Relaxed structures from a DFT study of C on Si's site at the perfect 60° dislocation in Si (Fd-3m)

They can include metastable forms and reference structures, such as a clean host or a free molecule. Learned potentials proposed many of the starting structures, and made any amorphous part.

The defect in the dipole's cell (CSi575, charge +2), relaxed in r2SCAN:
576
Lattice="18.2425 -18.9558 -1.0481 21.6862 18.9558 0.6063 0 0 15.3992" pbc="T T T"
Si 23.815 -0.402 -0.18
Si 25.949 0.444 -0.179
Si 17.625 -2.764 -0.069
Si 19.81 -16.204 0.008
Si 22.098 -15.402 0.02
Si 20.052 -6.72 0.046
Si 22.265 -5.922 0.045
Si 15.471 -3.603 -0.002
Si 22.111 -3.556 -0.038
Si 24.322 -2.732 -0.02
Si 15.459 -15.437 0.061
Si 15.629 -13.085 0.134
Si 22.271 -13.033 0.069
Si 17.836 -12.255 0.086
Si 24.546 -12.267 0.109
Si 17.89 -9.893 0.104
Si 24.596 -9.871 0.105
Si 20.102 -9.086 0.078
Si 13.489 -6.849 0.142
Si 26.848 -6.641 0.118
Si 15.635 -5.959 0.08
Si 29.106 -3.297 0.132
Si 11.3 -3.169 0.138
Si 13.517 -9.174 0.172
Si 26.852 -9.069 0.165
Si 29.1 -5.753 0.183
Si 11.313 -9.921 0.342
Si 10.893 -0.921 0.326
Si 31.536 -2.632 0.351
Si 9.131 -6.136 0.479
Si 38.785 -0.427 0.512
Si 32.176 -0.312 0.465
Si 34.463 0.395 0.527
Si 6.916 -6.778 0.606
Si 9.147 -3.852 0.592
Si 34.925 2.729 0.727
Si 4.996 -2.744 0.757
Si 32.979 6.717 0.88
Si 5.433 -0.408 0.968
Si 7.707 0.315 1.037
Si 1.136 0.407 0.972
Si 30.493 3.784 0.993
Si 30.747 6.079 1.01
Si 8.398 2.624 1.131
Si 28.598 9.875 1.141
Si 28.968 1.253 1.159
C 28.678 3.16 1.298
Si 10.843 3.294 1.339
Si 10.842 5.748 1.293
Si 26.45 6.824 1.335
Si 13.089 9.062 1.312
Si 26.401 9.139 1.309
Si 24.308 13.06 1.349
Si 17.681 5.912 1.432
Si 24.308 5.93 1.399
Si 13.097 6.636 1.357
Si 19.894 6.707 1.431
Si 19.84 9.071 1.4
Si 15.346 9.862 1.372
Si 22.053 9.874 1.375
Si 22.1 12.235 1.395
Si 15.392 12.257 1.37
Si 17.667 13.018 1.41
Si 24.465 15.414 1.422
Si 15.628 2.728 1.493
Si 22.308 2.743 1.542
Si 17.842 3.546 1.513
Si 24.46 3.574 1.479
Si 17.831 15.387 1.461
Si 20.117 16.184 1.474
Si 13.977 -0.452 1.669
Si 20.534 -0.414 1.724
Si 16.118 0.391 1.659
Si 22.71 0.402 1.734
Si 27.224 -0.19 1.752
Si 18.742 -15.403 1.943
Si 18.755 -3.567 1.873
Si 25.577 -3.449 1.934
Si 14.377 -2.802 1.916
Si 20.943 -2.76 1.863
Si 16.501 -16.24 1.968
Si 18.926 -13.04 2.002
Si 21.166 -12.234 1.994
Si 21.225 -9.862 2.003
Si 16.794 -9.098 2.031
Si 23.466 -9.067 2.019
Si 16.738 -6.744 2.006
Si 23.436 -6.68 1.981
Si 18.924 -5.928 1.961
Si 25.675 -5.849 2.017
Si 12.362 -3.904 2.043
Si 27.83 -2.53 1.985
Si 14.571 -12.26 2.063
Si 14.609 -9.924 2.093
Si 27.976 -9.918 2.108
Si 30.231 -6.618 2.132
Si 12.437 -6.186 2.118
Si 32.521 -5.88 2.243
Si 10.237 -9.163 2.303
Si 32.638 -3.493 2.282
Si 34.984 -2.765 2.346
Si 31.097 0.772 2.262
Si 10.232 -6.864 2.365
Si 35.484 -0.431 2.438
Si 8.13 -2.945 2.549
Si 37.755 0.377 2.453
Si 5.868 -5.96 2.553
Si 33.922 3.634 2.644
Si 5.944 -3.635 2.655
Si 10.847 -0.89 2.772
Si 31.711 2.974 2.763
Si 34.051 5.953 2.777
Si 2.185 -0.4 2.898
Si 4.472 0.406 2.935
Si 8.569 -0.663 2.958
Si 4.947 2.744 2.994
Si 27.811 3.631 3.008
Si 29.715 6.847 2.977
Si 29.697 9.144 3.042
Si 7.296 3.468 3.058
Si 7.419 5.86 3.091
Si 27.588 5.97 3.184
Si 9.709 6.602 3.195
Si 11.965 9.904 3.218
Si 25.316 9.927 3.228
Si 12.151 2.629 3.319
Si 14.289 5.879 3.304
Si 16.525 6.691 3.344
Si 23.199 6.723 3.317
Si 16.485 9.072 3.307
Si 23.141 9.079 3.295
Si 18.724 9.857 3.324
Si 18.776 12.227 3.334
Si 25.351 12.255 3.264
Si 21.017 13.025 3.33
Si 25.664 2.807 3.357
Si 14.402 3.496 3.382
Si 21.187 3.555 3.447
Si 21.013 5.914 3.363
Si 21.193 15.387 3.39
Si 23.436 16.215 3.373
Si 12.694 0.311 3.498
Si 19 2.748 3.463
Si 17.221 -0.42 3.627
Si 19.387 0.4 3.621
Si 23.923 -0.386 3.677
Si 26.087 0.491 3.682
Si 15.486 -3.599 3.844
Si 22.117 -3.549 3.807
Si 17.636 -2.764 3.787
Si 24.335 -2.73 3.83
Si 19.81 -16.201 3.86
Si 15.431 -15.436 3.891
Si 22.094 -15.395 3.869
Si 22.269 -13.028 3.918
Si 17.832 -12.256 3.932
Si 20.101 -9.085 3.925
Si 20.054 -6.717 3.89
Si 15.643 -5.954 3.935
Si 22.269 -5.918 3.891
Si 11.221 -2.992 3.85
Si 15.62 -13.081 3.971
Si 24.544 -12.263 3.955
Si 17.887 -9.892 3.951
Si 24.595 -9.869 3.952
Si 26.851 -9.069 4.011
Si 13.513 -6.87 4.047
Si 26.845 -6.641 3.964
Si 29.093 -5.751 4.023
Si 29.09 -3.295 3.971
Si 13.544 -9.181 4.051
Si 11.337 -9.903 4.199
Si 31.503 -2.626 4.183
Si 32.02 -0.28 4.189
Si 9.14 -6.096 4.316
Si 34.373 0.41 4.315
Si 6.925 -6.756 4.449
Si 9.139 -3.798 4.416
Si 38.796 -0.432 4.366
Si 34.879 2.736 4.545
Si 5.019 -2.745 4.625
Si 33.012 6.747 4.738
Si 1.125 0.411 4.817
Si 30.805 3.793 4.785
Si 5.532 -0.419 4.859
Si 30.798 6.088 4.865
Si 7.876 0.294 4.975
Si 8.43 2.63 4.993
Si 28.603 9.892 4.986
Si 10.849 5.752 5.148
Si 26.461 6.791 5.092
Si 26.415 9.117 5.107
Si 28.705 2.954 5.165
Si 10.859 3.302 5.199
Si 24.311 5.935 5.233
Si 13.101 6.638 5.209
Si 13.091 9.063 5.163
Si 15.348 9.86 5.224
Si 22.054 9.873 5.227
Si 22.102 12.236 5.248
Si 15.395 12.253 5.222
Si 24.313 13.059 5.211
Si 15.617 2.728 5.342
Si 24.524 3.588 5.286
Si 17.679 5.909 5.284
Si 19.894 6.703 5.284
Si 19.84 9.07 5.252
Si 17.669 13.013 5.262
Si 17.835 15.38 5.312
Si 24.479 15.415 5.287
Si 20.118 16.181 5.323
Si 22.356 2.755 5.361
Si 17.837 3.54 5.366
Si 13.844 -0.497 5.494
Si 16.014 0.379 5.496
Si 22.722 0.409 5.546
Si 20.554 -0.41 5.554
Si 18.763 -3.567 5.725
Si 20.951 -2.758 5.711
Si 27.245 -0.325 5.669
Si 16.48 -16.235 5.805
Si 18.728 -15.407 5.789
Si 21.159 -12.243 5.845
Si 23.419 -6.703 5.831
Si 18.935 -5.928 5.812
Si 12.289 -3.736 5.807
Si 25.544 -3.507 5.789
Si 14.379 -2.806 5.755
Si 18.917 -13.045 5.851
Si 14.587 -12.277 5.921
Si 21.216 -9.872 5.853
Si 16.802 -9.096 5.883
Si 23.456 -9.084 5.869
Si 16.749 -6.74 5.857
Si 12.389 -6.06 5.934
Si 25.654 -5.889 5.869
Si 27.792 -2.64 5.852
Si 14.628 -9.95 5.954
Si 27.976 -9.912 5.956
Si 30.23 -6.607 5.977
Si 10.241 -9.144 6.145
Si 32.518 -5.865 6.084
Si 32.637 -3.472 6.117
Si 10.223 -6.842 6.207
Si 34.982 -2.755 6.185
Si 35.44 -0.416 6.241
Si 31.361 0.65 6.226
Si 37.73 0.382 6.281
Si 5.886 -5.959 6.408
Si 8.191 -2.948 6.422
Si 29.087 0.895 6.366
Si 5.988 -3.63 6.518
Si 33.981 3.622 6.531
Si 34.067 5.947 6.633
Si 2.163 -0.398 6.733
Si 4.431 0.417 6.746
Si 31.797 2.931 6.652
Si 4.942 2.75 6.837
Si 29.709 6.848 6.816
Si 8.768 -0.721 6.915
Si 7.293 3.483 6.899
Si 7.417 5.87 6.936
Si 29.702 9.146 6.881
Si 27.595 3.855 7.044
Si 27.512 6.139 7.044
Si 9.708 6.609 7.043
Si 23.152 9.075 7.142
Si 11.965 9.912 7.066
Si 25.345 9.878 7.068
Si 25.374 12.223 7.108
Si 12.156 2.599 7.18
Si 25.574 2.783 7.243
Si 14.402 3.487 7.238
Si 14.287 5.872 7.157
Si 21.027 5.91 7.21
Si 16.524 6.686 7.196
Si 23.215 6.721 7.165
Si 16.484 9.067 7.158
Si 18.724 9.853 7.176
Si 18.774 12.223 7.187
Si 21.013 13.022 7.181
Si 21.185 15.384 7.241
Si 23.423 16.216 7.219
Si 19.023 2.749 7.303
Si 21.22 3.551 7.284
Si 17.224 -0.414 7.442
Si 12.755 0.285 7.422
Si 23.824 -0.407 7.512
Si 19.405 0.399 7.451
Si 25.964 0.434 7.499
Si 17.631 -2.757 7.63
Si 19.799 -16.202 7.71
Si 22.09 -15.403 7.721
Si 20.05 -6.722 7.745
Si 22.263 -5.926 7.743
Si 15.477 -3.594 7.698
Si 22.107 -3.56 7.659
Si 24.318 -2.742 7.679
Si 15.461 -15.437 7.763
Si 15.628 -13.085 7.835
Si 22.267 -13.034 7.769
Si 17.835 -12.255 7.786
Si 24.543 -12.27 7.809
Si 17.888 -9.893 7.804
Si 24.593 -9.875 7.804
Si 20.1 -9.088 7.777
Si 13.501 -6.831 7.842
Si 26.844 -6.648 7.816
Si 15.645 -5.948 7.779
Si 29.096 -3.306 7.834
Si 11.3 -3.17 7.838
Si 13.541 -9.15 7.871
Si 26.85 -9.074 7.863
Si 29.097 -5.758 7.881
Si 11.341 -9.882 8.044
Si 31.535 -2.637 8.048
Si 10.892 -0.922 8.027
Si 32.218 -0.328 8.148
Si 9.131 -6.139 8.18
Si 38.777 -0.424 8.212
Si 34.49 0.393 8.216
Si 6.917 -6.786 8.307
Si 9.147 -3.855 8.292
Si 34.929 2.728 8.429
Si 4.995 -2.746 8.457
Si 30.785 3.842 8.605
Si 33.021 6.769 8.579
Si 5.432 -0.409 8.668
Si 7.707 0.314 8.736
Si 1.129 0.408 8.672
Si 30.807 6.126 8.707
Si 29.043 0.915 8.824
Si 8.397 2.624 8.831
Si 28.602 9.864 8.842
Si 28.628 3.158 9.012
Si 10.843 3.295 9.038
Si 10.842 5.748 8.992
Si 26.451 6.797 9.025
Si 13.089 9.064 9.01
Si 26.407 9.116 9.002
Si 24.316 13.041 9.048
Si 17.688 5.912 9.132
Si 24.304 5.928 9.095
Si 13.097 6.638 9.057
Si 19.904 6.702 9.131
Si 19.847 9.068 9.1
Si 15.346 9.864 9.071
Si 22.06 9.869 9.074
Si 22.104 12.23 9.095
Si 15.39 12.26 9.068
Si 17.665 13.021 9.11
Si 24.468 15.401 9.122
Si 15.642 2.73 9.193
Si 22.328 2.744 9.238
Si 17.861 3.546 9.214
Si 24.482 3.577 9.169
Si 17.829 15.391 9.161
Si 20.114 16.186 9.174
Si 13.979 -0.45 9.369
Si 20.544 -0.412 9.423
Si 27.188 -0.296 9.447
Si 16.121 0.391 9.36
Si 22.725 0.401 9.431
Si 18.73 -15.405 9.649
Si 18.756 -3.566 9.573
Si 25.546 -3.499 9.637
Si 14.379 -2.801 9.616
Si 20.945 -2.761 9.563
Si 16.485 -16.24 9.681
Si 18.919 -13.043 9.704
Si 21.16 -12.241 9.695
Si 21.217 -9.871 9.704
Si 16.794 -9.1 9.733
Si 23.456 -9.081 9.719
Si 16.739 -6.744 9.707
Si 23.421 -6.7 9.681
Si 18.925 -5.928 9.661
Si 25.657 -5.884 9.718
Si 12.364 -3.903 9.744
Si 27.788 -2.609 9.694
Si 14.567 -12.265 9.766
Si 14.61 -9.927 9.795
Si 27.974 -9.919 9.807
Si 30.229 -6.619 9.832
Si 12.438 -6.185 9.818
Si 32.519 -5.881 9.942
Si 10.239 -9.162 10.004
Si 32.636 -3.494 9.982
Si 34.982 -2.763 10.047
Si 31.151 0.707 9.966
Si 10.232 -6.863 10.067
Si 35.479 -0.43 10.145
Si 8.13 -2.948 10.249
Si 37.749 0.377 10.158
Si 5.869 -5.965 10.252
Si 5.944 -3.639 10.354
Si 33.934 3.611 10.37
Si 10.847 -0.89 10.473
Si 31.732 2.928 10.477
Si 34.047 5.94 10.479
Si 2.181 -0.401 10.596
Si 4.469 0.406 10.634
Si 8.568 -0.664 10.658
Si 4.944 2.744 10.692
Si 29.72 6.825 10.682
Si 29.701 9.127 10.741
Si 7.294 3.468 10.757
Si 7.418 5.859 10.79
Si 27.554 6.044 10.945
Si 9.708 6.601 10.894
Si 11.964 9.904 10.917
Si 25.33 9.897 10.939
Si 12.154 2.63 11.017
Si 14.291 5.88 11.002
Si 16.528 6.691 11.042
Si 23.207 6.719 11.022
Si 16.486 9.073 11.005
Si 23.147 9.073 10.997
Si 18.727 9.856 11.022
Si 18.776 12.227 11.032
Si 25.358 12.233 10.967
Si 21.018 13.025 11.027
Si 25.572 2.792 11.12
Si 14.406 3.497 11.079
Si 27.653 3.729 11.08
Si 21.021 5.91 11.066
Si 21.192 15.387 11.089
Si 23.437 16.212 11.068
Si 12.694 0.311 11.198
Si 19.022 2.75 11.168
Si 21.218 3.553 11.159
Si 17.226 -0.419 11.326
Si 19.394 0.4 11.321
Si 23.934 -0.391 11.378
Si 26.105 0.485 11.383
Si 15.487 -3.599 11.544
Si 22.112 -3.553 11.509
Si 17.638 -2.763 11.488
Si 24.33 -2.74 11.532
Si 19.809 -16.202 11.559
Si 15.416 -15.439 11.614
Si 22.093 -15.396 11.568
Si 22.267 -13.03 11.618
Si 17.828 -12.259 11.635
Si 20.098 -9.088 11.627
Si 20.051 -6.72 11.592
Si 15.643 -5.955 11.636
Si 22.266 -5.922 11.592
Si 11.221 -2.991 11.55
Si 15.614 -13.085 11.677
Si 24.542 -12.266 11.655
Si 17.884 -9.895 11.654
Si 24.592 -9.873 11.653
Si 26.849 -9.074 11.712
Si 13.513 -6.873 11.747
Si 26.84 -6.65 11.666
Si 29.09 -5.762 11.728
Si 29.079 -3.312 11.676
Si 13.542 -9.184 11.751
Si 11.337 -9.907 11.899
Si 31.498 -2.643 11.889
Si 32.026 -0.303 11.918
Si 9.14 -6.096 12.017
Si 34.37 0.405 12.033
Si 6.925 -6.758 12.148
Si 9.14 -3.798 12.117
Si 38.792 -0.432 12.07
Si 5.019 -2.745 12.322
Si 34.859 2.731 12.289
Si 33.008 6.741 12.439
Si 1.122 0.411 12.517
Si 30.794 3.776 12.492
Si 5.532 -0.419 12.556
Si 30.796 6.074 12.575
Si 7.876 0.295 12.673
Si 8.431 2.631 12.691
Si 28.603 9.89 12.685
Si 10.849 5.752 12.847
Si 10.86 3.303 12.896
Si 24.31 5.937 12.949
Si 13.101 6.639 12.908
Si 26.461 6.793 12.876
Si 13.091 9.064 12.862
Si 26.415 9.119 12.852
Si 15.348 9.86 12.923
Si 22.055 9.872 12.926
Si 22.102 12.235 12.946
Si 15.394 12.253 12.922
Si 24.314 13.056 12.906
Si 15.618 2.728 13.039
Si 17.68 5.908 12.983
Si 19.896 6.703 12.984
Si 19.841 9.07 12.95
Si 17.669 13.014 12.96
Si 17.835 15.381 13.012
Si 24.479 15.414 12.982
Si 20.117 16.18 13.022
Si 22.358 2.754 13.107
Si 28.704 3.023 13.084
Si 17.838 3.54 13.062
Si 24.522 3.592 13.06
Si 13.845 -0.498 13.192
Si 16.014 0.378 13.194
Si 22.726 0.406 13.249
Si 20.557 -0.411 13.254
Si 18.762 -3.57 13.427
Si 20.949 -2.759 13.413
Si 27.238 -0.31 13.395
Si 16.487 -16.238 13.512
Si 18.733 -15.408 13.491
Si 21.16 -12.242 13.545
Si 23.42 -6.701 13.532
Si 18.932 -5.93 13.513
Si 12.289 -3.737 13.507
Si 25.547 -3.502 13.491
Si 14.378 -2.807 13.454
Si 18.919 -13.045 13.551
Si 14.575 -12.285 13.625
Si 21.217 -9.872 13.553
Si 16.795 -9.101 13.585
Si 23.457 -9.083 13.569
Si 16.746 -6.744 13.558
Si 12.388 -6.062 13.634
Si 25.656 -5.886 13.571
Si 27.795 -2.628 13.555
Si 14.621 -9.958 13.657
Si 27.976 -9.913 13.658
Si 30.23 -6.61 13.681
Si 10.239 -9.146 13.844
Si 32.519 -5.869 13.787
Si 32.638 -3.477 13.823
Si 10.223 -6.844 13.908
Si 34.982 -2.758 13.888
Si 31.328 0.657 13.938
Si 35.433 -0.418 13.957
Si 37.727 0.38 13.989
Si 5.885 -5.955 14.106
Si 8.191 -2.946 14.122
Si 29.06 0.929 14.125
Si 5.987 -3.626 14.216
Si 33.905 3.613 14.267
Si 34.052 5.934 14.337
Si 2.166 -0.397 14.429
Si 4.433 0.418 14.445
Si 31.694 2.939 14.426
Si 4.945 2.75 14.535
Si 29.703 6.858 14.518
Si 8.768 -0.719 14.614
Si 7.295 3.483 14.598
Si 7.418 5.87 14.636
Si 29.7 9.154 14.58
Si 9.709 6.609 14.743
Si 27.541 6.083 14.819
Si 23.147 9.08 14.846
Si 11.965 9.91 14.767
Si 25.333 9.904 14.783
Si 25.368 12.242 14.814
Si 12.155 2.599 14.877
Si 14.399 3.487 14.934
Si 14.286 5.872 14.855
Si 21.021 5.912 14.915
Si 16.522 6.686 14.894
Si 23.208 6.725 14.874
Si 16.483 9.067 14.857
Si 18.722 9.854 14.873
Si 18.773 12.223 14.884
Si 21.013 13.023 14.878
Si 21.185 15.384 14.938
Si 23.423 16.218 14.914
Si 19.004 2.746 15.008
Si 25.642 2.801 15.007
Si 21.194 3.551 14.998
Si 17.22 -0.419 15.141
Si 12.755 0.285 15.121
Si 19.4 0.397 15.149
Si 27.738 3.788 15.112
